Relaxed structures from a DFT study of a Ga vacancy near the interface of Al2O3 on GaN(0001)

They can include metastable forms and reference structures, such as a clean host or a free molecule. Learned potentials proposed many of the starting structures, and made any amorphous part.

A periodic cell (Al104Ga149H8N150O158, charge -2, net moment 1 μB), relaxed in HSE06:
569
Lattice="11.037 11.47 0 -11.92 11.47 0 -0.3313 -0.3754 23.6772" pbc="T T T"
N -3.616 5.501 0.038
N 0.794 10.09 0.023
N -4.057 16.971 0.041
N 0.35 21.562 0.04
N 2.527 4.006 0.078
N -0.522 4.786 0.118
N -4.519 8.557 0.146
N 6.964 8.557 0.148
N -3.178 13.929 0.109
N 8.301 13.93 0.116
N 2.085 15.482 0.073
N -0.964 16.26 0.119
N 0.336 1.691 0.199
N 4.75 6.266 0.162
N 1.686 7.062 0.24
N -7.575 9.369 0.189
N 3.908 9.367 0.175
N -5.382 11.645 0.233
N 6.101 11.647 0.228
N -0.105 13.162 0.183
N 4.306 17.741 0.17
N -1.433 7.834 0.277
N -2.323 10.891 0.271
N 9.154 10.892 0.283
N 1.242 18.537 0.258
N -1.875 19.306 0.293
Ga -8.935 10.631 0.747
Ga 2.547 10.63 0.734
Ga -6.76 12.956 0.678
Ga 4.72 12.957 0.673
Ga -9.763 13.669 0.711
Ga 1.719 13.668 0.694
Ga -4.563 15.211 0.676
Ga 6.914 15.213 0.678
Ga -1.003 3.015 0.778
Ga 1.225 5.247 0.802
Ga -1.898 6.007 0.8
Ga -4.921 6.754 0.773
Ga 3.481 7.576 0.811
Ga 0.344 8.358 0.824
Ga -5.81 9.831 0.829
Ga 5.669 9.833 0.824
Ga -0.51 11.339 0.79
Ga -3.618 12.202 0.847
Ga -1.443 14.482 0.767
Ga -7.609 15.944 0.754
Ga 3.869 15.944 0.753
Ga 0.784 16.716 0.802
Ga -2.342 17.476 0.804
Ga -5.365 18.224 0.773
Ga 3.04 19.047 0.824
Ga -0.1 19.831 0.839
Ga -0.957 22.812 0.804
Ga -2.792 9.084 0.874
Ga 8.683 9.086 0.888
Ga 7.857 12.205 0.857
N 2.113 2.207 2.676
N -0.976 2.979 2.725
N 4.307 4.494 2.711
N 1.228 5.266 2.735
N -1.864 6.018 2.742
N -4.947 6.792 2.728
N 6.531 6.792 2.729
N 3.44 7.565 2.737
N 0.355 8.333 2.747
N -8.938 10.628 2.709
N 2.544 10.628 2.686
N -0.523 11.379 2.725
N 10.953 11.38 2.743
N -6.735 12.917 2.664
N 4.748 12.919 2.652
N 1.674 13.682 2.653
N -1.418 14.45 2.713
N -4.523 15.203 2.673
N 6.955 15.205 2.672
N 3.867 15.966 2.71
N 0.787 16.739 2.742
N -2.758 9.094 2.788
N 8.723 9.096 2.807
N -5.83 9.859 2.762
N 5.652 9.861 2.752
N -3.633 12.168 2.769
N 7.847 12.167 2.78
N -2.307 17.49 2.752
N 2.996 19.038 2.757
N -0.087 19.806 2.771
Ga -8.488 12.413 3.348
Ga 2.992 12.411 3.336
Ga -0.081 13.174 3.345
Ga -6.28 14.692 3.337
Ga 5.199 14.688 3.337
Ga 0.353 1.705 3.367
Ga 2.547 3.986 3.369
Ga -0.534 4.76 3.397
Ga -3.632 5.505 3.365
Ga 4.759 6.282 3.362
Ga 1.675 7.051 3.393
Ga -1.416 7.809 3.387
Ga -4.517 8.572 3.407
Ga 6.952 8.575 3.411
Ga -7.608 9.362 3.377
Ga 3.869 9.36 3.368
Ga 0.804 10.11 3.396
Ga -2.298 10.883 3.385
Ga 9.177 10.889 3.405
Ga -5.409 11.66 3.37
Ga 6.062 11.659 3.375
Ga -3.19 13.957 3.371
Ga 8.285 13.961 3.377
Ga 2.109 15.448 3.362
Ga -0.976 16.223 3.39
Ga -4.081 16.974 3.363
Ga 4.325 17.746 3.362
Ga 1.232 18.517 3.398
Ga -1.863 19.278 3.395
Ga 0.354 21.588 3.407
N 0.348 1.697 5.32
N 2.541 3.987 5.32
N -0.532 4.757 5.343
N -3.627 5.52 5.309
N 4.762 6.29 5.309
N 1.675 7.042 5.316
N -1.425 7.812 5.313
N -4.513 8.591 5.344
N 6.967 8.59 5.347
N 3.872 9.349 5.294
N -7.612 9.36 5.324
N 0.794 10.104 5.319
N -2.297 10.879 5.321
N 9.184 10.884 5.348
N -5.4 11.654 5.316
N 6.073 11.653 5.317
N -8.495 12.409 5.304
N 2.985 12.425 5.269
N -0.085 13.174 5.291
N -3.174 13.94 5.325
N 8.3 13.944 5.328
N -6.274 14.696 5.293
N 5.204 14.699 5.29
N 2.101 15.461 5.316
N -0.974 16.222 5.34
N -4.069 16.987 5.311
N 4.319 17.764 5.311
N 1.224 18.516 5.343
N -1.856 19.28 5.341
N 0.343 21.58 5.348
Ga 4.314 4.506 5.932
Ga -0.506 11.372 5.929
Ga 3.877 15.97 5.929
Ga -0.09 -0.077 5.997
Ga 2.105 2.21 5.98
Ga -0.969 2.975 5.986
Ga -4.072 3.744 5.956
Ga 1.228 5.285 6.008
Ga -1.86 6.043 5.982
Ga -4.942 6.796 5.953
Ga 6.527 6.798 5.954
Ga -8.043 7.569 5.955
Ga 3.424 7.579 5.957
Ga 0.349 8.325 6.034
Ga -2.721 9.089 5.973
Ga 8.74 9.094 5.978
Ga -5.839 9.87 5.961
Ga 5.615 9.87 5.977
Ga -8.932 10.633 5.978
Ga 2.552 10.635 6.007
Ga -3.62 12.146 5.962
Ga 7.839 12.155 5.968
Ga -6.731 12.921 5.951
Ga 4.732 12.916 5.962
Ga 1.672 13.666 5.972
Ga -1.399 14.427 5.979
Ga -4.509 15.207 5.953
Ga 0.788 16.73 5.991
Ga -2.308 17.494 5.967
Ga -0.097 19.794 5.99
N 2.671 10.7 7.846
N -0.703 11.573 7.832
N 2.101 2.193 7.938
N -0.958 2.953 7.942
N -4.064 3.746 7.901
N 4.319 4.51 7.873
N -1.898 6.004 7.921
N -4.943 6.815 7.895
N 6.544 6.809 7.895
N -8.052 7.579 7.903
N 3.429 7.575 7.898
N 0.295 8.174 7.875
N -2.724 9.085 7.919
N -5.848 9.881 7.906
N 5.652 9.871 7.912
N -8.944 10.63 7.925
N -3.632 12.139 7.913
N 7.853 12.143 7.916
N -6.745 12.922 7.896
N 4.755 12.957 7.898
N 1.668 13.689 7.929
N -1.394 14.434 7.939
N -4.5 15.207 7.899
N 3.875 15.994 7.871
N -2.311 17.495 7.915
N -0.091 19.786 7.942
N -3.147 20.56 7.925
N 1.234 5.239 7.967
N -11.993 11.378 7.951
N 0.78 16.737 7.961
Ga -2.743 2.459 8.535
Ga 2.571 3.982 8.545
Ga -6.707 6.304 8.492
Ga 4.755 6.315 8.487
Ga -4.495 8.612 8.515
Ga 6.975 8.618 8.512
Ga -7.612 9.366 8.541
Ga 3.796 9.401 8.528
Ga 6.053 11.67 8.543
Ga -3.172 13.919 8.535
Ga -6.283 14.709 8.503
Ga 5.2 14.712 8.507
Ga 2.14 15.449 8.546
Ga 0.349 1.677 8.627
Ga -0.566 4.768 8.568
Ga -3.636 5.528 8.56
Ga 1.643 7.118 8.565
Ga -1.367 7.799 8.578
Ga -10.688 10.088 8.612
Ga -2.3 10.845 8.6
Ga 9.19 10.884 8.573
Ga -5.408 11.672 8.551
Ga -8.497 12.404 8.584
Ga 2.976 12.365 8.576
Ga -1.012 16.225 8.577
Ga -4.078 16.998 8.553
Ga 1.238 18.529 8.575
Ga -1.853 19.262 8.582
Ga -0.047 13.169 8.657
N -6.694 6.327 10.416
N 4.783 6.32 10.413
N -4.486 8.67 10.449
N 6.996 8.665 10.446
N -6.286 14.728 10.43
N 5.194 14.735 10.434
N -2.739 2.461 10.474
N 2.602 3.973 10.512
N -3.669 5.535 10.525
N -1.414 7.746 10.545
N -7.624 9.38 10.483
N 3.857 9.379 10.481
N -2.263 10.89 10.532
N 9.22 10.888 10.523
N -5.43 11.719 10.497
N 6.048 11.721 10.5
N -8.52 12.4 10.541
N 2.963 12.404 10.546
N -3.176 13.931 10.472
N 2.162 15.453 10.51
N -4.103 17.003 10.516
N -1.846 19.226 10.537
N 0.347 1.639 10.63
N -0.602 4.744 10.552
N 1.7 7.022 10.564
N -10.673 10.023 10.579
N -0.089 13.119 10.632
N -1.042 16.22 10.552
N 1.259 18.504 10.561
N 0.799 10.008 10.758
Ga 1.224 5.229 10.996
Ga 5.618 9.921 11.039
Ga -4.525 15.19 11.047
Ga 0.785 16.687 11
Ga -1.005 2.938 11.133
Ga -4.087 3.724 11.051
Ga 4.375 4.562 11.066
Ga -4.959 6.876 11.072
Ga 6.509 6.873 11.056
Ga -7.984 7.59 11.084
Ga 3.477 7.6 11.07
Ga -2.683 9.105 11.089
Ga 8.771 9.112 11.082
Ga -5.838 9.924 11.055
Ga -1.439 14.397 11.136
Ga 3.939 16.03 11.071
Ga 2.124 2.222 11.207
Ga 0.355 8.277 11.223
Ga -8.937 10.62 11.207
Ga 2.493 10.602 11.184
Ga -3.629 12.142 11.162
Ga 7.834 12.147 11.157
Ga -6.765 12.992 11.157
Ga 4.699 12.993 11.16
Ga 1.693 13.676 11.213
Ga -0.101 19.711 11.245
Ga -1.94 6.031 11.261
Ga -0.475 11.239 11.294
Ga -11.989 11.276 11.288
Ga -2.384 17.492 11.262
H -3.621 12.139 12.704
H 7.898 12.121 12.699
O 1.087 5.033 12.838
O -4.887 7.4 12.839
O 6.597 7.372 12.829
O 0.644 16.515 12.834
O -7.593 7.515 12.888
O 3.895 7.497 12.879
O -2.405 8.984 12.933
O -6.141 10 12.874
O 5.361 9.974 12.872
O -7.095 13.379 12.937
O 4.375 13.432 12.935
O -4.603 14.85 12.875
O 6.879 14.858 12.881
O -7.174 16.227 12.926
O 4.322 16.261 12.923
O -2.838 20.434 12.916
O 1.836 2.463 13.056
O -1.088 3.004 13.081
O -2.457 6.136 13.136
O -8.919 10.848 13.099
O 2.579 10.888 13.14
O 1.397 13.954 13.061
O -1.53 14.485 13.079
O -2.88 17.609 13.131
O -0.684 22.183 13.09
O 0.198 7.86 13.212
O -0.319 10.805 13.188
O -0.213 19.338 13.163
Al -3.771 19.144 13.65
Al -3.322 7.686 13.664
Al -6.321 14.764 13.737
Al 5.161 14.792 13.739
Al 0.499 3.6 13.785
Al -6.175 8.387 13.803
Al 5.305 8.36 13.787
Al 0.061 15.07 13.782
Al -2.754 2.906 13.88
Al 4.019 6.068 13.909
Al 0.82 6.386 13.935
Al -7.303 10.898 13.927
Al 4.191 10.855 13.919
Al -3.197 14.367 13.881
Al 3.586 17.549 13.918
Al 0.389 17.859 13.933
Al -0.892 9.242 14.047
Al -1.348 20.682 14.055
Al -10.35 11.146 14.305
Al 1.136 11.171 14.313
Al -9.107 13.878 14.552
Al 2.379 13.907 14.557
O -0.306 5.236 14.829
O 2.42 6.197 14.761
O 6.976 8.606 14.847
O -3.262 12.796 14.756
O 8.199 12.806 14.752
O -0.743 16.726 14.823
O 1.98 17.684 14.757
Al -2.159 5.738 14.906
O -4.513 8.623 14.862
Al -2.586 17.208 14.907
O -7.226 9.427 14.969
O 4.272 9.394 14.971
O -6.4 11.941 15.019
O 5.067 11.928 15.005
O -7.805 15.037 15.011
O 3.667 15.092 15.013
O 5.089 6.84 15.053
O -6.4 6.871 15.064
O -1.876 7.608 15.119
O -2.277 19.093 15.105
O 0.402 0.789 15.166
O -2.514 4.017 15.188
O 9.442 10.246 15.208
O -8.899 12.23 15.241
O -0.005 12.287 15.214
O -5.267 14.442 15.223
O 6.193 14.449 15.232
O -2.947 15.488 15.179
O 0.267 21.11 15.239
O 0.732 9.666 15.257
O -2.025 10.24 15.254
O 2.571 12.289 15.293
O 1.329 3.153 15.371
Al -1.752 11.969 15.352
Al 9.688 11.972 15.36
O 0.886 14.664 15.374
Al -4.899 12.636 15.585
Al 6.558 12.64 15.573
O -3.967 5.932 15.681
O -4.389 17.407 15.671
Al -3.512 9.635 15.947
Al 7.964 9.63 15.929
Al -4.979 7.324 16.124
Al 6.499 7.315 16.113
Al -4.023 4.215 16.299
Al -4.455 15.685 16.288
Al 2.41 6.476 16.51
O 7.249 11.084 16.537
Al -7.43 12.312 16.5
Al 4.033 12.317 16.493
Al 1.976 17.962 16.506
Al 0.607 1.96 16.634
Al -0.18 5.041 16.624
O -4.242 11.083 16.551
Al 0.18 13.452 16.648
Al -0.599 16.523 16.617
Al 4.063 9.146 16.655
Al -7.412 9.158 16.654
Al -7.571 15.421 16.733
Al 3.905 15.437 16.741
O -1.162 1.42 16.842
O -8.901 8.221 16.841
O -1.601 12.908 16.841
O 0.752 6.437 16.934
O 2.572 8.206 16.853
Al 0.98 9.127 16.895
O 0.309 17.946 16.912
Al 0.532 20.578 16.89
O -1.756 5.818 16.978
Al -1.87 7.602 17.014
O -2.185 17.291 16.968
Al -2.302 19.074 17.014
O -3.516 8.277 17.099
O 7.972 8.275 17.081
O -5.777 12.905 17.202
O 5.697 12.893 17.193
O 5.324 8.044 17.345
O -8.107 13.833 17.305
O 3.381 13.853 17.316
O 3.243 5.212 17.418
O -6.16 8.057 17.352
O -0.699 8.874 17.444
O -5.995 15.978 17.377
O 5.479 15.986 17.391
O 2.794 16.699 17.423
O -1.151 20.363 17.439
O -0.051 3.532 17.514
O 3.967 10.745 17.451
O -7.51 10.751 17.46
O -0.47 15.025 17.522
O -2.978 3.81 17.782
O -3.416 15.286 17.775
Al -1.912 2.456 18.023
Al -2.361 13.924 18.024
Al -4.78 11.829 18.067
Al 6.704 11.826 18.056
O -10.437 12.857 18.119
O 1.046 12.89 18.157
O -9.932 9.857 18.479
O 1.556 9.867 18.483
Al -2.418 5.352 18.701
O 8.049 12.646 18.745
Al -2.855 16.822 18.696
O -3.433 12.648 18.751
O -1.783 7.218 19.016
Al -8.607 13.799 18.995
Al 2.863 13.804 18.998
O -2.222 18.69 19.005
Al -6.417 7.684 19.065
Al 5.069 7.678 19.061
Al -1.211 9.292 19.119
Al -1.655 20.767 19.119
O -5.58 10.793 19.248
O 5.902 10.792 19.238
Al -10.401 11.451 19.209
Al 1.081 11.457 19.217
Al -6.025 16.11 19.202
Al 5.45 16.114 19.213
O 2.129 3.676 19.346
Al 4.082 10.652 19.343
O -0.638 11.014 19.313
O -1.082 22.484 19.321
Al 0.303 3.458 19.386
Al 2.929 5.319 19.37
O -6.833 6.019 19.429
O 4.651 6.012 19.424
O -7.744 8.816 19.427
O 3.743 8.811 19.418
O -2.801 10.116 19.36
O 8.677 10.115 19.363
Al -7.399 10.653 19.354
Al -0.136 14.929 19.386
O 1.691 15.162 19.361
Al 2.484 16.801 19.376
O -0.927 2.19 19.511
O -0.773 4.952 19.458
O 1.678 6.643 19.471
O -1.373 13.666 19.509
O -1.218 16.425 19.469
O 1.227 18.121 19.469
Al 1.94 8.448 19.648
O -8.536 12.074 19.599
O 2.953 12.076 19.599
O -3.942 5.203 19.715
Al -2.068 11.966 19.674
Al 9.407 11.966 19.679
O -7.11 14.749 19.684
O 4.368 14.753 19.695
O -4.382 16.674 19.708
Al 1.49 19.922 19.656
Al -0.195 6.661 19.809
Al -0.642 18.135 19.817
O -4.995 8.101 19.942
O 6.49 8.101 19.94
Al -4.372 9.688 19.865
Al 7.104 9.691 19.868
O 0.116 8.499 20.08
O -0.335 19.973 20.086
O -10.346 11.193 21.14
O 1.136 11.194 21.134
O 0.538 3.621 21.311
O 3.051 5.128 21.299
O -7.511 10.625 21.322
O 3.975 10.622 21.312
O 0.092 15.09 21.313
O 2.603 16.613 21.306
O -2.61 12.098 21.407
O 8.866 12.098 21.412
O -5.189 13.57 21.35
O 6.292 13.576 21.355
O -9.447 8.659 21.474
O 2.039 8.658 21.463
O -8.52 13.754 21.544
O 2.955 13.758 21.542
O -6.111 16.247 21.534
O 5.363 16.255 21.537
O -2.515 3.859 21.588
O -0.697 6.316 21.552
O -4.242 9.758 21.633
O 7.236 9.758 21.636
Al -6.679 14.419 21.57
Al 4.798 14.423 21.57
O -2.959 15.329 21.588
O -1.14 17.792 21.561
Al -3.876 5.133 21.66
O -3.463 6.924 21.724
O -6.657 7.649 21.746
O 4.827 7.642 21.74
O -1.456 9.262 21.729
Al -8.763 11.927 21.681
Al 2.723 11.927 21.671
Al -4.316 16.602 21.657
O -3.901 18.393 21.726
O -1.898 20.734 21.746
Al 0.476 9.594 21.759
Al 0.028 21.067 21.77
Al 2.235 3.643 21.87
Al -0.87 4.52 21.914
Al -4.853 8.071 21.891
Al 6.629 8.069 21.891
Al -3.575 13.606 21.903
Al 7.904 13.609 21.909
Al 1.792 15.119 21.862
Al -1.313 15.992 21.912
Al 4.479 5.896 21.981
Al -7.822 9.009 22.012
Al 3.663 9.007 22.003
Al 4.034 17.372 21.988
Al -1.852 7.525 22.132
Al -2.717 10.475 22.133
Al 8.758 10.477 22.143
Al -2.294 18.997 22.147
H -0.46 12.768 22.842
H -0.017 1.297 22.857
H 1.349 6.71 22.899
H -5.679 11.238 22.891
H 5.808 11.242 22.886
H 0.907 18.19 22.917
N 2.654 11.986 23.64
N 4.816 14.342 23.649
N -8.829 11.985 23.654
N -6.662 14.338 23.652
